Relaxed crystal structures

Ba2Au2Ge (Immm), relaxed in r2SCAN:
{"group": "Immm", "cell": {"a": 4.802, "b": 6.133, "c": 9.647}, "sites": [["Ba", "4j", 0.5, 0, 0.3024], ["Au", "4h", 0, 0.2397, 0.5], ["Ge", "2a", 0, 0, 0]]}

Ba2PdAu2 (Cmcm), relaxed in r2SCAN:
{"group": "Cmcm", "cell": {"a": 4.391, "b": 28.412, "c": 4.763}, "sites": [["Ba", "4c", 0, 0.428, 0.25], ["Ba", "4c", 0, 0.7011, 0.25], ["Au", "4c", 0, 0.026, 0.25], ["Pd", "4c", 0, 0.1211, 0.25], ["Au", "4c", 0, 0.8269, 0.25]]}

Ba2Au2Si (Cmcm), relaxed in r2SCAN:
{"group": "Cmcm", "cell": {"a": 4.825, "b": 27.134, "c": 4.57}, "sites": [["Ba", "4c", 0, 0.4321, 0.25], ["Ba", "4c", 0, 0.7027, 0.25], ["Au", "4c", 0, 0.0316, 0.25], ["Si", "4c", 0, 0.1224, 0.25], ["Au", "4c", 0, 0.8382, 0.25]]}

Ba2PtAu2 (Cmcm), relaxed in r2SCAN:
{"group": "Cmcm", "cell": {"a": 4.368, "b": 28.59, "c": 4.74}, "sites": [["Ba", "4c", 0, 0.4264, 0.25], ["Ba", "4c", 0, 0.6999, 0.25], ["Au", "4c", 0, 0.0253, 0.25], ["Pt", "4c", 0, 0.1197, 0.25], ["Au", "4c", 0, 0.8263, 0.25]]}

Ba2PtAu2 (Cmcm), relaxed in PBEsol:
{"group": "Cmcm", "cell": {"a": 4.304, "b": 28.083, "c": 4.688}, "sites": [["Ba", "4c", 0, 0.426, 0.25], ["Ba", "4c", 0, 0.7011, 0.25], ["Au", "4c", 0, 0.0256, 0.25], ["Pt", "4c", 0, 0.1207, 0.25], ["Au", "4c", 0, 0.8268, 0.25]]}

Ba2Au2Ge (Cmcm), relaxed in r2SCAN:
{"group": "Cmcm", "cell": {"a": 4.614, "b": 28.472, "c": 4.69}, "sites": [["Ba", "4c", 0, 0.4289, 0.25], ["Ba", "4c", 0, 0.7041, 0.25], ["Au", "4c", 0, 0.0267, 0.25], ["Au", "4c", 0, 0.1252, 0.25], ["Ge", "4c", 0, 0.8338, 0.25]]}

Ra2PtAu2 (Cmcm), relaxed in r2SCAN:
{"group": "Cmcm", "cell": {"a": 4.508, "b": 28.881, "c": 4.743}, "sites": [["Ra", "4c", 0, 0.425, 0.25], ["Ra", "4c", 0, 0.7058, 0.25], ["Au", "4c", 0, 0.0243, 0.25], ["Au", "4c", 0, 0.1204, 0.25], ["Pt", "4c", 0, 0.8251, 0.25]]}

Ba2IrAu2 (Cmcm), relaxed in r2SCAN:
{"group": "Cmcm", "cell": {"a": 4.556, "b": 26.176, "c": 4.853}, "sites": [["Ba", "4c", 0, 0.4196, 0.25], ["Ba", "4c", 0, 0.7131, 0.25], ["Au", "4c", 0, 0.0242, 0.25], ["Au", "4c", 0, 0.129, 0.25], ["Ir", "4c", 0, 0.8317, 0.25]]}

Ba2PtAu2 (Cmce), relaxed in r2SCAN:
{"group": "Cmce", "cell": {"a": 5.559, "b": 10.673, "c": 9.214}, "sites": [["Ba", "8f", 0, 0.1573, 0.41], ["Pt", "4a", 0, 0, 0], ["Au", "8e", 0.25, 0.4118, 0.25]]}

Ba2PtAu2 (Amm2), relaxed in r2SCAN:
{"group": "Amm2", "cell": {"a": 4.688, "b": 4.424, "c": 28.466}, "sites": [["Ba", "2a", 0, 0, 0.425], ["Ba", "2a", 0, 0, 0.6933], ["Ba", "2b", 0.5, 0, 0.5728], ["Ba", "2b", 0.5, 0, 0.2843], ["Au", "2a", 0, 0, 0.0235], ["Au", "2b", 0.5, 0, 0.9721], ["Au", "2b", 0.5, 0, 0.8742], ["Au", "2a", 0, 0, 0.8163], ["Pt", "2a", 0, 0, 0.1169], ["Pt", "2b", 0.5, 0, 0.1658]]}

Ba2PtAu2 (C2/m), relaxed in r2SCAN:
{"group": "C2/m", "cell": {"a": 14.71, "b": 4.478, "c": 4.409, "beta": 100.53}, "sites": [["Ba", "4i", 0.6169, 0, 0.4201], ["Au", "4i", 0.187, 0, 0.9684], ["Pt", "2a", 0, 0, 0]]}
